Relaxed structures from a DFT study of B on Se's site in free-standing monolayer InSe

They can include metastable forms and reference structures, such as a clean host or a free molecule. Learned potentials proposed many of the starting structures, and made any amorphous part.

A slab (BIn72Se71, charge +2, net moment 1 μB), relaxed in r2SCAN+rVV10:
144
Lattice="24.0428 0 0 -12.0214 20.8217 0 0 0 21" pbc="T T F"
Se -0.13 2.155 7.296
Se 4.347 2.185 7.478
Se -9.916 19.522 7.61
Se -5.864 19.559 7.696
Se 8.114 2.317 7.831
Se -7.957 16.099 7.822
Se 11.996 16.129 7.823
In 2.083 3.183 7.891
Se 6.009 5.872 7.906
Se 10.004 12.698 7.947
Se 14.046 12.678 7.937
Se -3.935 16.106 7.903
Se 7.965 16.143 7.928
Se -1.921 19.629 7.89
Se 9.879 19.591 7.89
Se 12.105 2.312 7.963
Se 10.057 5.794 7.953
Se 14.081 5.775 8.023
Se 12.041 9.243 7.979
Se 16.074 9.213 8.027
Se 8.007 9.264 8.002
Se -5.96 12.638 7.976
Se -1.957 12.624 8.038
Se 5.984 12.678 8
Se 0.04 16.136 7.975
Se 4.005 16.159 7.993
Se 2.048 19.652 7.987
Se 6.004 19.666 7.974
Se 16.144 2.32 8.077
Se 18.098 5.755 8.106
Se -3.932 9.137 8.15
Se 3.962 9.175 8.08
Se 2.006 12.632 8.077
Se 0.058 9.102 8.156
Se 20.24 2.371 8.278
Se -1.898 5.629 8.302
In 12.084 20.682 8.718
In -7.896 20.682 8.875
In 14.053 17.245 9.029
In 6.128 3.514 9.061
In -5.961 17.292 9.089
In -3.955 20.794 9.079
In 10.083 3.464 9.202
In 8.076 6.946 9.242
In -7.981 13.829 9.194
In 8.006 13.846 9.241
In 12.032 13.846 9.183
In 10.009 17.248 9.151
In -1.973 17.324 9.198
In 6.004 17.338 9.246
In 0.03 20.811 9.228
In 14.081 3.461 9.295
Se 2.078 5.317 9.297
In 12.057 6.939 9.264
In 16.057 6.927 9.338
In -5.98 10.366 9.321
In 6.005 10.395 9.303
In 10.041 10.407 9.255
In 14.048 10.39 9.26
In -3.978 13.83 9.251
In 0.011 13.855 9.308
In 4.008 13.861 9.296
In 2.011 17.334 9.265
In 4.021 20.802 9.305
In 7.961 20.789 9.312
In -1.543 3.236 9.387
In 18.1 3.477 9.42
In -1.955 10.366 9.388
In 2.016 10.365 9.423
In 20.053 6.85 9.463
In 4.292 7.015 9.514
In -0.169 6.993 9.677
B -0.399 2.675 11.321
In 3.961 0.07 11.63
In -0.153 0.394 11.626
In 1.581 3.746 11.665
In 5.968 3.553 11.838
In 13.965 17.407 11.809
In 7.971 0.017 11.864
In -6.051 17.409 11.875
In 10.031 17.372 11.928
In 11.989 0.007 12.013
In 9.983 3.476 11.989
In 8.022 6.947 12.039
In 10.03 10.43 12.041
In 14.02 10.432 12.047
In -8.035 13.932 11.982
In -4.038 13.925 12.035
In 8.027 13.911 12.029
In 12.023 13.905 11.973
In -2.029 17.375 11.983
In 5.999 17.364 12.036
In 13.992 3.472 12.082
In 12.018 6.952 12.05
In 16 6.963 12.127
In 6.009 10.437 12.1
In 18.008 10.447 12.106
In -0.02 13.914 12.092
In 4.01 13.902 12.08
In 1.984 17.362 12.051
In 3.982 20.815 12.093
In 7.935 20.816 12.087
In 17.967 3.523 12.197
In 1.997 10.437 12.213
In -2.008 10.463 12.18
In 19.971 6.941 12.252
In 4.056 7.011 12.284
In -0.098 7.07 12.451
Se 3.692 2.478 12.664
In -1.937 3.421 12.758
Se -10.186 19.899 12.784
Se 10.153 19.793 13.046
Se -6.158 19.781 13.065
Se 7.888 2.319 13.15
Se -8.083 16.32 13.152
Se -4.086 16.282 13.232
Se 12.048 16.264 13.195
Se -2.097 19.705 13.226
Se 11.953 2.312 13.302
Se 6.062 5.71 13.349
Se 10.008 5.769 13.298
Se 8.026 9.253 13.319
Se 12.019 9.268 13.324
Se -6.052 12.798 13.315
Se 6.037 12.764 13.342
Se 10.04 12.762 13.29
Se 14.018 12.777 13.274
Se -0.046 16.245 13.322
Se 4.004 16.223 13.331
Se 8.057 16.255 13.273
Se 1.951 19.674 13.328
Se 15.973 2.297 13.395
Se 1.977 5.737 13.36
Se 13.99 5.784 13.361
Se -4.032 9.3 13.426
Se 16.002 9.29 13.372
Se -2.05 12.806 13.377
Se 1.999 12.788 13.39
Se 5.983 19.643 13.382
Se 19.93 2.255 13.507
Se 17.958 5.808 13.502
Se 4.031 9.324 13.497
Se -0.021 9.402 13.595
Se -2.09 5.85 13.704

A slab (BIn72Se71, charge +2, net moment 1 μB), relaxed in r2SCAN+rVV10:
144
Lattice="24.0428 0 0 -12.0214 20.8217 0 0 0 21" pbc="T T F"
Se 0.168 2.304 7.386
Se -2.049 6.037 7.724
Se 2.071 5.955 7.685
Se 0.003 9.396 7.788
Se 4.135 2.231 7.929
Se 6.072 5.792 7.875
Se 17.959 5.785 7.903
Se -4.051 9.324 7.902
Se 4.05 9.34 7.888
Se 8.065 2.289 7.964
Se 12.041 2.305 8.008
Se 16.041 2.302 8.04
Se 10.037 5.78 7.983
Se 14.008 5.777 8.005
Se 8.037 9.285 7.98
Se 12.019 9.273 8.014
Se 16 9.282 7.995
Se -6.053 12.784 8.014
Se -2.023 12.785 7.955
Se 2.025 12.796 7.954
Se 6.05 12.79 8.017
Se -4.031 16.22 8.029
Se 0.008 16.227 8.006
Se 4.04 16.235 8.046
Se -6.015 19.647 8.006
Se -1.995 19.663 8.016
Se 2.032 19.676 8.046
In -1.919 3.551 8.094
Se 10.03 12.768 8.062
Se 14.006 12.766 8.061
Se 12.017 16.244 8.125
Se -8.08 16.28 8.113
Se 8.075 16.286 8.14
Se 6.05 19.687 8.093
Se 19.968 2.251 8.197
Se -10.172 19.808 8.335
Se 10.133 19.791 8.308
In 2.084 3.594 8.747
In 0.075 7.093 9
In 4.089 7.012 9.099
In 19.911 7.02 9.145
In 6.098 3.51 9.196
In 8.038 6.961 9.229
In -2.008 10.453 9.166
In 2.018 10.463 9.162
In 6.037 10.454 9.246
In 0 13.903 9.25
In 12.025 -0.001 9.298
In 10.039 3.471 9.271
In 14.014 3.472 9.298
In 17.924 3.586 9.332
In 12.012 6.955 9.282
In 15.986 6.972 9.258
In 10.022 10.429 9.299
In 14.006 10.433 9.303
In 18.001 10.458 9.254
In -8.04 13.924 9.337
In -4.019 13.901 9.282
In 4.02 13.905 9.288
In 8.034 13.919 9.345
In -6.008 17.363 9.343
In -2.004 17.353 9.297
In 2.007 17.357 9.313
In -7.955 20.79 9.343
In -4.002 20.814 9.279
In 16.033 0.001 9.35
In -0.042 0.509 9.41
In 12.018 13.9 9.37
In 6.009 17.363 9.379
In 13.977 17.388 9.45
In 10.074 17.38 9.468
In 8.005 20.704 9.502
B -0.067 1.816 11.338
In 1.801 3.173 11.643
In 0.011 6.907 11.755
In 22.197 3.064 11.946
In 4.005 6.865 11.88
In 19.961 6.887 11.917
In 6.002 3.472 11.974
In 8.001 6.926 12.019
In -1.995 10.366 11.952
In 1.982 10.36 11.95
In 5.983 10.365 12.034
In 18.04 10.378 12.043
In -0.007 13.849 12.036
In 9.996 3.459 12.06
In 14.007 3.459 12.088
In 17.984 3.492 12.105
In 12.003 6.933 12.068
In 16.006 6.936 12.052
In 10.003 10.388 12.086
In 14.015 10.395 12.09
In -4.001 13.849 12.067
In 3.986 13.839 12.072
In 7.993 13.84 12.132
In 16.036 13.851 12.125
In -5.997 17.33 12.132
In -2.005 17.328 12.083
In 1.988 17.323 12.099
In -7.959 20.755 12.114
In -4.01 20.8 12.07
In -0.012 20.808 12.083
In 3.987 20.795 12.138
In 12.014 13.839 12.161
In 5.976 17.312 12.168
In 10.035 17.264 12.25
In 14.001 17.256 12.225
In 7.951 20.71 12.271
In -0.01 0.079 12.761
Se -1.964 5.519 12.828
Se 1.916 5.514 12.882
Se 3.841 2.36 13.094
Se -0.012 9.107 13.179
Se 3.943 9.137 13.22
Se -3.961 9.154 13.238
Se 7.953 2.313 13.312
Se 20.09 2.32 13.283
Se 5.954 5.765 13.253
Se 9.985 5.774 13.325
Se 14.02 5.78 13.342
Se 18.044 5.802 13.34
Se 7.979 9.217 13.322
Se 16.042 9.234 13.334
Se -1.994 12.637 13.291
Se 1.975 12.631 13.292
Se 11.997 2.307 13.353
Se 16.028 2.309 13.387
Se 12.011 9.234 13.36
Se -5.985 12.669 13.353
Se 5.97 12.656 13.353
Se 9.996 12.68 13.404
Se 14.037 12.688 13.402
Se -0.013 16.143 13.351
Se 3.966 16.133 13.391
Se -7.983 16.159 13.436
Se -3.991 16.15 13.37
Se -5.98 19.65 13.421
Se 1.974 19.642 13.381
Se -2.015 19.65 13.354
Se 7.978 16.148 13.45
Se 12.022 16.12 13.531
Se -9.934 19.613 13.51
Se 5.933 19.611 13.501
Se 9.95 19.581 13.614

A slab (BIn72Se71, charge +2, net moment 1 μB), relaxed in r2SCAN+rVV10:
144
Lattice="24.0428 0 0 -12.0214 20.8217 0 0 0 21" pbc="T T F"
Se 0.099 2.371 7.393
Se 4.22 2.249 7.82
Se 2.054 5.999 7.825
Se 6.09 5.83 7.928
Se 8.115 2.296 8.003
Se -0.016 9.336 7.966
Se 4.042 9.35 8.004
Se -5.946 19.609 7.964
Se 12.09 2.31 8.111
Se 10.07 5.791 8.073
Se 14.058 5.776 8.147
Se 18.037 5.76 8.131
Se -3.996 9.21 8.126
Se 8.046 9.296 8.074
Se 12.043 9.267 8.125
Se -6.021 12.717 8.14
Se -2.015 12.731 8.103
Se 2.012 12.766 8.081
Se 6.042 12.785 8.111
Se 10.028 12.756 8.146
Se -8.046 16.225 8.124
Se -4.006 16.18 8.101
Se 0.013 16.201 8.107
Se 4.029 16.22 8.146
Se 12.003 16.21 8.132
Se -1.962 19.65 8.08
Se 2.037 19.671 8.147
Se 16.108 2.308 8.196
Se 16.039 9.245 8.152
Se 14.023 12.737 8.151
Se 8.049 16.266 8.196
Se 6.025 19.674 8.171
Se -1.975 5.666 8.272
Se -10.105 19.749 8.272
Se 20.143 2.309 8.375
Se 10.063 19.758 8.371
In 2.127 3.54 8.611
In 0.01 0.449 9.202
In -1.605 3.258 9.209
In 6.123 3.52 9.192
In 4.108 7.014 9.194
In 0.055 7.058 9.229
In -7.883 20.812 9.227
In 10.071 3.475 9.346
In 8.059 6.966 9.308
In 2.005 10.436 9.301
In 6.041 10.454 9.347
In -3.984 20.81 9.299
In 12.034 -0.001 9.39
In 14.061 3.468 9.427
In 12.043 6.95 9.394
In 16.039 6.94 9.432
In 20.002 6.923 9.425
In -5.998 10.401 9.415
In -1.994 10.419 9.362
In 10.037 10.425 9.394
In 14.033 10.415 9.421
In -8.016 13.896 9.414
In -4.009 13.88 9.397
In -0.002 13.888 9.375
In 4.013 13.892 9.39
In 8.03 13.912 9.427
In 12.027 13.889 9.431
In -1.998 17.345 9.375
In 2.002 17.35 9.412
In 13.994 17.331 9.423
In -5.997 17.354 9.359
In 18.046 3.52 9.498
In 10.067 17.338 9.498
In 6.004 17.361 9.461
In 4.012 20.812 9.462
In 7.944 20.782 9.552
B -0.295 2.15 11.106
In 1.741 3.319 11.519
In 5.973 3.501 11.969
In 4.015 6.893 11.971
In 0.016 6.976 11.985
In -7.974 20.818 11.983
In 9.98 3.468 12.133
In 8.006 6.935 12.098
In 1.976 10.378 12.094
In 5.99 10.379 12.134
In -6.03 17.367 12.15
In -4.047 20.814 12.092
In 13.995 3.463 12.216
In 12.007 6.939 12.181
In 16.01 6.939 12.226
In 19.954 6.907 12.196
In -6.004 10.396 12.207
In -1.999 10.385 12.152
In 10.009 10.399 12.182
In 14.019 10.408 12.207
In 3.983 13.848 12.174
In -4.017 13.875 12.181
In -0.018 13.865 12.162
In 7.994 13.859 12.216
In 12.012 13.865 12.225
In 16.019 13.894 12.206
In -2.026 17.344 12.161
In 1.97 17.331 12.199
In 13.956 17.298 12.193
In -0.04 20.817 12.174
In 17.961 3.511 12.274
In 5.963 17.321 12.251
In 10.02 17.276 12.273
In 7.864 20.733 12.313
In 3.958 20.796 12.252
In 23.839 0.214 12.371
In 22.113 3.185 12.378
Se 3.743 2.394 12.977
Se 1.942 5.514 12.978
Se -1.931 5.625 13.215
Se -10.117 19.808 13.212
Se 7.898 2.323 13.332
Se 5.959 5.753 13.315
Se 3.958 9.149 13.335
Se 11.961 2.311 13.449
Se 9.975 5.774 13.414
Se 0.003 9.174 13.405
Se 7.985 9.221 13.414
Se -2.013 12.689 13.437
Se 1.977 12.659 13.417
Se 5.98 12.675 13.45
Se -4.042 16.204 13.437
Se -6.077 19.707 13.402
Se -2.073 19.674 13.416
Se 15.998 2.297 13.526
Se 20.007 2.27 13.534
Se 14.001 5.78 13.481
Se -3.974 9.209 13.464
Se 12.008 9.246 13.468
Se 16.03 9.254 13.485
Se -6.016 12.721 13.466
Se 10.003 12.706 13.482
Se 14.026 12.725 13.486
Se 3.959 16.145 13.485
Se -8.037 16.246 13.461
Se -0.041 16.171 13.454
Se 7.987 16.179 13.523
Se 1.937 19.647 13.485
Se 9.974 19.669 13.532
Se 18.014 5.794 13.567
Se 12.022 16.174 13.564
Se 5.909 19.605 13.607

A slab (BIn72Se71, net moment 1 μB), relaxed in r2SCAN+rVV10:
144
Lattice="24.0428 0 0 -12.0214 20.8217 0 0 0 21" pbc="T T F"
Se 0.065 2.191 7.514
Se -9.893 19.52 7.466
Se 4.135 2.276 7.617
Se -5.92 19.609 7.691
Se 9.906 19.601 7.652
Se 8.085 2.313 7.772
Se 6.017 5.809 7.795
Se 1.963 5.861 7.847
Se 10.006 12.704 7.837
Se 14.037 12.684 7.839
Se -7.965 16.109 7.759
Se -3.961 16.141 7.818
Se 7.977 16.16 7.823
Se 12.009 16.154 7.757
Se -1.948 19.649 7.821
Se 12.088 2.319 7.883
Se 10.043 5.787 7.858
Se 14.07 5.776 7.932
Se 12.034 9.239 7.877
Se 16.058 9.212 7.933
Se 3.993 9.258 7.876
Se 8.01 9.257 7.858
Se -5.975 12.647 7.882
Se -1.992 12.669 7.912
Se 1.995 12.701 7.892
Se 5.996 12.709 7.862
Se 0.022 16.172 7.869
Se 4.001 16.187 7.867
Se 2.041 19.673 7.891
Se 6.011 19.68 7.884
Se 16.136 2.331 7.98
Se 18.094 5.751 8.021
Se -3.961 9.133 8.018
Se -0.021 9.208 7.95
Se 20.248 2.367 8.202
Se -1.944 5.535 8.266
In 2.049 3.384 8.75
In 12.114 20.616 8.746
In -9.985 17.333 8.949
In -8.001 20.744 8.852
In 6.052 3.46 9.004
In -5.988 17.325 9.024
In 10.011 17.352 9.019
In -3.986 20.808 9.034
In 10.049 3.463 9.115
In 4.02 6.929 9.114
In 8.017 6.935 9.111
In 6.005 10.405 9.145
In 10.02 10.405 9.133
In 16.048 13.841 9.104
In -3.998 13.857 9.148
In 4.004 13.875 9.145
In 8.008 13.868 9.121
In 12.024 13.87 9.08
In -1.992 17.34 9.11
In 6.012 17.349 9.129
In 0.02 20.817 9.141
In 14.077 3.461 9.2
In 12.035 6.933 9.162
In 16.06 6.919 9.24
In -5.982 10.362 9.209
In -1.991 10.387 9.244
In 1.995 10.395 9.179
In 14.034 10.396 9.157
In 0.001 13.869 9.166
In 2.011 17.349 9.151
In 4.033 20.815 9.203
In 8.06 20.755 9.164
In 18.122 3.459 9.324
In 0.009 6.932 9.291
In -1.525 3.121 9.43
In 20.084 6.844 9.356
B -0.462 2.538 11.441
In -0.104 0.24 11.486
In 3.931 0.008 11.634
In 1.674 3.444 11.622
In -10.075 17.472 11.737
In 7.968 0.011 11.817
In 5.922 3.483 11.783
In -6.045 17.387 11.808
In 10.027 17.433 11.808
In 11.995 0.004 11.925
In 9.962 3.469 11.9
In 3.965 6.908 11.898
In 7.983 6.937 11.897
In 11.994 6.946 11.946
In 5.992 10.407 11.93
In 10.003 10.424 11.918
In 14.003 10.436 11.942
In -4.031 13.912 11.932
In 4.006 13.896 11.93
In 8.015 13.905 11.905
In 12.009 13.915 11.864
In 15.993 13.936 11.886
In -2.027 17.367 11.895
In 1.995 17.362 11.936
In 6.009 17.372 11.916
In 16.022 0.005 11.987
In 20.039 0.01 11.953
In 13.993 3.47 11.984
In 15.997 6.96 12.027
In -2.014 10.439 12.028
In 1.993 10.426 11.965
In 18.002 10.456 11.991
In -0.011 13.898 11.951
In 17.983 3.522 12.097
In -0.028 6.992 12.075
In 19.96 6.982 12.131
Se 3.775 2.344 12.844
In -1.894 3.523 12.782
Se -10.168 19.851 12.891
Se -6.12 19.728 13.025
Se 10.149 19.772 13.042
Se 7.902 2.316 13.101
Se 1.971 5.641 13.117
Se 5.975 5.745 13.142
Se 8.057 16.245 13.141
Se -8.09 16.301 13.067
Se 12.029 16.266 13.066
Se 11.952 2.315 13.206
Se 9.973 5.776 13.186
Se 3.992 9.216 13.199
Se 8.001 9.245 13.187
Se 11.997 9.269 13.209
Se 2.006 12.749 13.222
Se 6.016 12.734 13.192
Se -6.058 12.799 13.21
Se -2.029 12.782 13.244
Se 10.023 12.752 13.171
Se 14 12.774 13.173
Se -0.029 16.224 13.2
Se 4.011 16.21 13.202
Se -4.065 16.253 13.152
Se -2.073 19.69 13.15
Se 1.969 19.669 13.222
Se 6.017 19.661 13.238
Se 15.971 2.304 13.298
Se 13.975 5.789 13.258
Se -4.046 9.336 13.32
Se 0.01 9.318 13.317
Se 15.991 9.297 13.26
Se 19.93 2.269 13.395
Se 17.96 5.82 13.397
Se -2.042 6.002 13.534

A slab (BIn72Se71, net moment 1 μB), relaxed in r2SCAN+rVV10:
144
Lattice="24.0428 0 0 -12.0214 20.8217 0 0 0 21" pbc="T T F"
Se 4.061 2.306 7.771
Se 8.045 2.312 7.846
Se 2.022 5.834 7.772
Se 6.029 5.794 7.835
Se 4.02 9.281 7.842
Se 0.07 2.348 7.853
Se 12.04 2.314 7.864
Se 16.044 2.312 7.879
Se 20.057 2.308 7.923
Se -1.993 5.775 7.918
Se 10.036 5.788 7.853
Se 14.039 5.784 7.873
Se 18.043 5.783 7.882
Se -4.003 9.246 7.881
Se 0 9.26 7.861
Se 8.027 9.265 7.851
Se 12.034 9.259 7.865
Se 16.038 9.254 7.878
Se -6.009 12.723 7.879
Se -2.004 12.723 7.871
Se 2.004 12.732 7.86
Se 6.019 12.739 7.858
Se 10.026 12.734 7.865
Se 14.032 12.728 7.874
Se -8.016 16.199 7.874
Se -4.008 16.194 7.87
Se 0 16.196 7.867
Se 4.009 16.199 7.869
Se 8.019 16.208 7.87
Se 12.027 16.202 7.871
Se -10.018 19.676 7.901
Se -6.005 19.663 7.86
Se -1.996 19.663 7.862
Se 2.009 19.666 7.873
Se 6.011 19.667 7.876
Se 10.021 19.684 7.904
In 4.028 0.039 9.124
In 8.021 0.004 9.131
In 12.023 0.002 9.143
In 0.011 0.053 9.15
In 2.126 3.54 9.105
In 6.024 3.469 9.095
In 10.033 3.475 9.132
In 14.035 3.471 9.148
In 0.049 6.942 9.131
In 8.026 6.947 9.119
In 12.03 6.945 9.139
In 4.013 6.953 9.094
In -1.997 10.41 9.148
In 2.011 10.415 9.128
In 6.022 10.422 9.127
In 10.026 10.416 9.135
In 14.032 10.414 9.148
In -4.003 13.883 9.149
In 0.001 13.882 9.142
In 4.01 13.882 9.137
In 8.02 13.889 9.139
In 12.027 13.887 9.145
In -6.009 17.357 9.145
In -2.003 17.353 9.143
In 2.003 17.351 9.145
In 6.01 17.352 9.149
In 10.025 17.353 9.148
In 16.029 -0.001 9.155
In -1.938 3.445 9.154
In 18.036 3.476 9.163
In -4.005 6.941 9.17
In 16.037 6.942 9.154
In -6.003 10.411 9.156
In -8.01 13.887 9.152
In -10.015 17.354 9.155
In 8.001 20.808 9.177
In 3.991 0.035 11.91
In 8.004 0.008 11.916
In 12.011 0.001 11.927
In 1.963 3.453 11.897
In 6.002 3.475 11.882
In 10.017 3.474 11.916
In 14.02 3.47 11.933
In 18.011 3.478 11.944
In 0.023 6.913 11.916
In 4.007 6.934 11.88
In 8.021 6.944 11.903
In 12.024 6.943 11.924
In 16.031 6.942 11.94
In -6.002 10.407 11.942
In -1.999 10.401 11.932
In 2.005 10.4 11.914
In 6.014 10.409 11.911
In 10.022 10.411 11.92
In 14.03 10.413 11.933
In -8.014 13.891 11.937
In -4.006 13.883 11.934
In -0.002 13.877 11.926
In 4.003 13.872 11.922
In 8.012 13.876 11.924
In 12.025 13.881 11.93
In 1.996 17.347 11.929
In 6.001 17.342 11.935
In 10.014 17.331 11.929
In -6.018 17.361 11.929
In -2.01 17.353 11.928
In 14.009 17.366 11.937
In 3.994 20.818 11.94
In 23.964 0.09 12.009
In 22.083 3.358 12.021
In 20.039 6.921 11.952
In 7.982 20.801 11.957
B 0.056 2.34 12.291
Se 4.006 2.343 13.173
Se 8.006 2.325 13.178
Se 12.014 2.315 13.202
Se 16.016 2.309 13.219
Se 20.006 2.3 13.221
Se -1.983 5.737 13.185
Se 2.031 5.773 13.176
Se 6.013 5.786 13.16
Se 10.017 5.788 13.191
Se 14.024 5.785 13.207
Se 18.028 5.782 13.229
Se -3.997 9.244 13.217
Se 0.006 9.233 13.19
Se 4.014 9.244 13.175
Se 8.017 9.253 13.188
Se 12.024 9.256 13.201
Se 16.031 9.256 13.213
Se -6.01 12.727 13.209
Se -2.003 12.719 13.205
Se 2.001 12.713 13.195
Se 6.01 12.719 13.195
Se 10.018 12.724 13.199
Se 14.027 12.727 13.209
Se -8.022 16.21 13.21
Se -4.014 16.2 13.204
Se -0.008 16.191 13.203
Se 3.997 16.184 13.203
Se 8.006 16.186 13.207
Se 12.018 16.193 13.214
Se 5.983 19.648 13.229
Se 9.993 19.64 13.217
Se -10.05 19.704 13.176
Se -6.031 19.682 13.187
Se -2.017 19.669 13.199
Se 1.988 19.66 13.207

A slab (BIn72Se71, net moment 1 μB), relaxed in r2SCAN+rVV10:
144
Lattice="24.0428 0 0 -12.0214 20.8217 0 0 0 21" pbc="T T F"
Se 0.07 2.191 7.515
Se -9.888 19.519 7.469
Se 4.141 2.272 7.621
Se -5.915 19.607 7.701
Se 9.913 19.603 7.66
Se 8.09 2.31 7.78
Se 6.022 5.806 7.8
Se 1.969 5.858 7.848
Se 10.012 12.702 7.841
Se 14.042 12.682 7.843
Se -7.961 16.108 7.769
Se -3.957 16.139 7.825
Se 7.982 16.159 7.825
Se 12.014 16.153 7.762
Se -1.944 19.647 7.829
Se 12.092 2.316 7.889
Se 10.048 5.784 7.863
Se 14.074 5.774 7.936
Se -0.016 9.206 7.95
Se 12.039 9.236 7.882
Se 16.062 9.21 7.936
Se 3.998 9.256 7.877
Se 8.016 9.255 7.861
Se -5.971 12.646 7.887
Se -1.989 12.668 7.916
Se 1.999 12.7 7.893
Se 6.001 12.707 7.865
Se 0.025 16.171 7.874
Se 4.006 16.186 7.871
Se 2.045 19.671 7.897
Se 6.016 19.678 7.886
Se 16.14 2.328 7.983
Se 18.096 5.749 8.023
Se -3.958 9.133 8.019
Se 20.25 2.365 8.2
Se -1.941 5.536 8.263
In 2.054 3.382 8.751
In 12.123 20.618 8.751
In -7.997 20.742 8.856
In 6.057 3.457 9.009
In -9.982 17.334 8.954
In -5.983 17.322 9.033
In 10.015 17.351 9.022
In -3.98 20.806 9.043
In 10.054 3.462 9.122
In 4.024 6.927 9.117
In 8.023 6.933 9.115
In 6.01 10.402 9.146
In 10.025 10.404 9.136
In -7.991 13.838 9.111
In 4.009 13.873 9.147
In 8.013 13.867 9.124
In 12.03 13.869 9.085
In -1.988 17.338 9.118
In 6.017 17.347 9.131
In 0.025 20.814 9.149
In 14.081 3.459 9.204
In 12.04 6.931 9.167
In 16.064 6.916 9.243
In -5.977 10.36 9.212
In -1.987 10.385 9.245
In 2 10.393 9.179
In 14.039 10.395 9.161
In -3.993 13.856 9.154
In 0.006 13.867 9.169
In 2.015 17.347 9.156
In 4.038 20.812 9.207
In 8.062 20.755 9.168
In 18.126 3.457 9.327
In 0.013 6.931 9.292
In -1.523 3.122 9.426
In 20.087 6.842 9.357
B -0.458 2.539 11.439
In -0.097 0.24 11.49
In 3.935 0.005 11.64
In 1.682 3.441 11.626
In -10.073 17.474 11.743
In 7.973 0.009 11.826
In 5.927 3.481 11.788
In -6.041 17.384 11.817
In 10.03 17.43 11.81
In 11.999 0.001 11.932
In 9.967 3.467 11.907
In 3.969 6.906 11.9
In 7.988 6.936 11.901
In 5.997 10.405 11.931
In 10.007 10.422 11.922
In 14.007 10.435 11.946
In -8.047 13.934 11.893
In -4.027 13.91 11.938
In 4.01 13.893 11.932
In 8.019 13.904 11.908
In 12.014 13.914 11.868
In -2.024 17.365 11.902
In 1.999 17.359 11.941
In 6.013 17.37 11.918
In 16.027 0.001 11.991
In 20.042 0.008 11.956
In 13.996 3.468 11.989
In 11.998 6.944 11.951
In 16.001 6.958 12.03
In -2.01 10.436 12.03
In 1.997 10.425 11.965
In -6.036 10.454 11.995
In -0.007 13.896 11.955
In 17.987 3.519 12.101
In -0.023 6.989 12.075
In 19.963 6.98 12.131
In -1.893 3.519 12.78
Se 3.781 2.341 12.851
Se -10.164 19.852 12.899
Se -6.117 19.726 13.032
Se 10.154 19.772 13.041
Se 7.907 2.315 13.109
Se 1.975 5.638 13.119
Se 5.979 5.744 13.145
Se 8.061 16.243 13.144
Se -8.089 16.3 13.072
Se 12.033 16.264 13.071
Se 11.957 2.312 13.212
Se 9.978 5.775 13.192
Se 3.996 9.215 13.2
Se 8.005 9.244 13.19
Se 12.001 9.267 13.213
Se 2.01 12.747 13.225
Se 6.02 12.731 13.194
Se -6.054 12.797 13.215
Se -2.024 12.778 13.247
Se 10.027 12.751 13.174
Se 14.003 12.771 13.179
Se -4.061 16.25 13.161
Se -0.024 16.221 13.206
Se 4.015 16.207 13.205
Se -2.068 19.687 13.159
Se 1.974 19.666 13.228
Se 6.021 19.658 13.242
Se 15.975 2.301 13.302
Se 13.979 5.787 13.262
Se -4.041 9.334 13.323
Se 0.015 9.315 13.318
Se 15.996 9.294 13.263
Se 19.933 2.266 13.4
Se 17.965 5.817 13.399
Se -2.038 5.998 13.531
